Relaxed surfaces of ScN6Hf6Pb2 (P-3m1)

Miller indices refer to the conventional cell with roughly a = 3.2 Å, c = 23.4 Å. A slab's termination, or an adsorbate's site, needn't be the most stable one. Unless it was free, the lattice is the bulk crystal's, which may come from another functional.

A (0001) slab (6 Hf, 6 N, 2 Pb and 1 Sc atoms), relaxed in RPBE:
15
Lattice="3.223 0 0 -1.6115 2.7912 0 0 0 36.0974" pbc="T T F"
Pb 1.611 0.93 7.42
Hf 0 0 10.148
N 0 1.861 11.45
Hf 1.611 0.93 12.733
N 0 0 14.089
Hf 0 1.861 15.438
N 1.611 0.93 16.702
Sc 0 0 18.049
N 0 1.861 19.396
Hf 1.611 0.93 20.66
N 0 0 22.008
Hf 0 1.861 23.365
N 1.611 0.93 24.648
Hf 0 0 25.949
Pb 0 1.861 28.678

A (0001) slab with O added as an adsorbate (24 Hf, 24 N, 1 O, 8 Pb and 4 Sc atoms), relaxed in RPBE with the first 32 atoms held:
61
Lattice="6.446 0 0 -3.223 5.5824 0 0 0 36.0974" pbc="T T F"
Pb 1.611 0.93 6.17
Pb 4.834 0.93 6.17
Pb 0 3.722 6.17
Pb 3.223 3.722 6.17
Hf 0 0 8.898
Hf 3.223 0 8.898
Hf -1.611 2.791 8.898
Hf 1.611 2.791 8.898
N 0 1.861 10.2
N 3.223 1.861 10.2
N -1.611 4.652 10.2
N 1.611 4.652 10.2
Hf 1.611 0.93 11.483
Hf 4.834 0.93 11.483
Hf 0 3.722 11.483
Hf 3.223 3.722 11.483
N 0 0 12.839
N 3.223 0 12.839
N -1.611 2.791 12.839
N 1.611 2.791 12.839
Hf 0 1.861 14.188
Hf 3.223 1.861 14.188
Hf -1.611 4.652 14.188
Hf 1.611 4.652 14.188
N 1.611 0.93 15.452
N 4.834 0.93 15.452
N 0 3.722 15.452
N 3.223 3.722 15.452
Sc 0 0 16.799
Sc 3.223 0 16.799
Sc -1.611 2.791 16.799
Sc 1.611 2.791 16.799
N -0.001 1.86 18.148
N 3.224 1.86 18.148
N -1.611 4.652 18.15
N 1.611 4.651 18.151
Hf 1.611 0.929 19.409
Hf 4.834 0.932 19.415
Hf 0 3.721 19.415
Hf 3.223 3.721 19.415
N -0.001 0.001 20.761
N 3.224 0.001 20.761
N 1.611 2.786 20.756
N 4.834 2.789 20.756
Hf 0.002 1.864 22.12
Hf 3.221 1.864 22.12
Hf -1.611 4.648 22.119
Hf 1.611 4.648 22.126
N 1.611 0.913 23.392
N 4.834 0.933 23.386
N 0.001 3.728 23.413
N 3.222 3.728 23.413
Hf 3.24 0.028 24.705
Hf 6.429 0.028 24.705
Hf 1.611 2.752 24.711
Hf 4.834 2.77 24.694
Pb -1.611 4.411 27.157
Pb 1.611 4.51 27.269
Pb 0.003 1.679 27.897
Pb 3.22 1.679 27.897
O 1.611 0.22 28.813

A (0001) slab with O added as an adsorbate (24 Hf, 24 N, 1 O, 8 Pb and 4 Sc atoms), relaxed in RPBE with the first 32 atoms held:
61
Lattice="6.446 0 0 -3.223 5.5824 0 0 0 36.0974" pbc="T T F"
Pb 1.611 0.93 6.17
Pb 4.834 0.93 6.17
Pb 0 3.722 6.17
Pb 3.223 3.722 6.17
Hf 0 0 8.898
Hf 3.223 0 8.898
Hf -1.611 2.791 8.898
Hf 1.611 2.791 8.898
N 0 1.861 10.2
N 3.223 1.861 10.2
N -1.611 4.652 10.2
N 1.611 4.652 10.2
Hf 1.611 0.93 11.483
Hf 4.834 0.93 11.483
Hf 0 3.722 11.483
Hf 3.223 3.722 11.483
N 0 0 12.839
N 3.223 0 12.839
N -1.611 2.791 12.839
N 1.611 2.791 12.839
Hf 0 1.861 14.188
Hf 3.223 1.861 14.188
Hf -1.611 4.652 14.188
Hf 1.611 4.652 14.188
N 1.611 0.93 15.452
N 4.834 0.93 15.452
N 0 3.722 15.452
N 3.223 3.722 15.452
Sc 0 0 16.799
Sc 3.223 0 16.799
Sc -1.611 2.791 16.799
Sc 1.611 2.791 16.799
N -0.001 1.861 18.149
N 3.223 1.861 18.149
N -1.612 4.652 18.149
N 1.611 4.652 18.146
Hf 1.612 0.931 19.413
Hf 4.833 0.93 19.418
Hf 0.001 3.722 19.417
Hf 3.221 3.721 19.418
N 1.611 2.793 20.749
N 0.002 5.581 20.749
N 3.221 5.581 20.748
N -1.612 2.791 20.761
Hf 0.009 1.855 22.108
Hf 3.212 1.855 22.108
Hf -1.612 4.663 22.108
Hf 1.611 4.652 22.118
N 1.611 0.93 23.403
N 4.834 0.921 23.404
N 0.007 3.725 23.403
N 3.215 3.726 23.404
Hf 1.61 2.796 24.717
Hf 4.833 2.791 24.659
Hf 0.003 5.578 24.717
Hf 3.217 5.579 24.719
O 1.613 4.653 25.767
Pb -0.031 1.873 27.384
Pb 3.248 1.875 27.37
Pb -1.616 4.618 27.384
Pb 1.598 4.644 28.401

A (0001) slab with O added as an adsorbate (24 Hf, 24 N, 1 O, 8 Pb and 4 Sc atoms), relaxed in RPBE with the first 32 atoms held:
61
Lattice="6.446 0 0 -3.223 5.5824 0 0 0 36.0974" pbc="T T F"
Pb 1.611 0.93 6.17
Pb 4.834 0.93 6.17
Pb 0 3.722 6.17
Pb 3.223 3.722 6.17
Hf 0 0 8.898
Hf 3.223 0 8.898
Hf -1.611 2.791 8.898
Hf 1.611 2.791 8.898
N 0 1.861 10.2
N 3.223 1.861 10.2
N -1.611 4.652 10.2
N 1.611 4.652 10.2
Hf 1.611 0.93 11.483
Hf 4.834 0.93 11.483
Hf 0 3.722 11.483
Hf 3.223 3.722 11.483
N 0 0 12.839
N 3.223 0 12.839
N -1.611 2.791 12.839
N 1.611 2.791 12.839
Hf 0 1.861 14.188
Hf 3.223 1.861 14.188
Hf -1.611 4.652 14.188
Hf 1.611 4.652 14.188
N 1.611 0.93 15.452
N 4.834 0.93 15.452
N 0 3.722 15.452
N 3.223 3.722 15.452
Sc 0 0 16.799
Sc 3.223 0 16.799
Sc -1.611 2.791 16.799
Sc 1.611 2.791 16.799
N 3.223 1.861 18.145
N -1.612 4.652 18.145
N 1.612 4.652 18.145
N 0 1.861 18.152
Hf 1.614 0.929 19.41
Hf 4.832 0.929 19.41
Hf 0 3.724 19.41
Hf 3.223 3.722 19.412
N 3.223 0 20.746
N -1.612 2.792 20.756
N 1.612 2.792 20.756
N -3.223 5.582 20.756
Hf 0 1.861 22.114
Hf 3.223 1.851 22.117
Hf -1.603 4.657 22.117
Hf 1.603 4.657 22.117
N 1.602 0.936 23.411
N 4.844 0.936 23.411
N 0 3.711 23.411
N 3.223 3.722 23.367
Hf 3.223 0 24.709
Hf 1.649 2.813 24.687
Hf 4.797 2.813 24.687
Hf 3.223 5.539 24.687
Pb 0 1.861 27.056
Pb 3.223 1.872 27.557
Pb -1.621 4.646 27.557
Pb 1.621 4.646 27.557
O 0 1.861 29.063

A (0001) slab (24 Hf, 24 N, 8 Pb and 4 Sc atoms), relaxed in RPBE with the first 32 atoms held:
60
Lattice="6.446 0 0 -3.223 5.5824 0 0 0 36.0974" pbc="T T F"
Pb 1.611 0.93 6.17
Pb 4.834 0.93 6.17
Pb 0 3.722 6.17
Pb 3.223 3.722 6.17
Hf 0 0 8.898
Hf 3.223 0 8.898
Hf -1.611 2.791 8.898
Hf 1.611 2.791 8.898
N 0 1.861 10.2
N 3.223 1.861 10.2
N -1.611 4.652 10.2
N 1.611 4.652 10.2
Hf 1.611 0.93 11.483
Hf 4.834 0.93 11.483
Hf 0 3.722 11.483
Hf 3.223 3.722 11.483
N 0 0 12.839
N 3.223 0 12.839
N -1.611 2.791 12.839
N 1.611 2.791 12.839
Hf 0 1.861 14.188
Hf 3.223 1.861 14.188
Hf -1.611 4.652 14.188
Hf 1.611 4.652 14.188
N 1.611 0.93 15.452
N 4.834 0.93 15.452
N 0 3.722 15.452
N 3.223 3.722 15.452
Sc 0 0 16.799
Sc 3.223 0 16.799
Sc -1.611 2.791 16.799
Sc 1.611 2.791 16.799
N 0 1.861 18.148
N 3.223 1.861 18.148
N -1.612 4.652 18.148
N 1.611 4.652 18.147
Hf 1.611 0.93 19.409
Hf 4.834 0.93 19.41
Hf 0 3.722 19.41
Hf 3.223 3.722 19.41
N 0 0 20.757
N 3.223 0 20.757
N -1.612 2.791 20.758
N 1.611 2.791 20.757
Hf 0 1.861 22.119
Hf 3.222 1.86 22.119
Hf -1.612 4.652 22.119
Hf 1.611 4.652 22.119
N 1.611 0.93 23.4
N 4.834 0.931 23.4
N -0.001 3.721 23.4
N 3.224 3.721 23.4
Hf 0 0 24.699
Hf 3.223 0 24.699
Hf -1.612 2.791 24.698
Hf 1.611 2.791 24.699
Pb -0.002 1.86 27.414
Pb 3.221 1.86 27.413
Pb -1.613 4.651 27.414
Pb 1.61 4.651 27.412
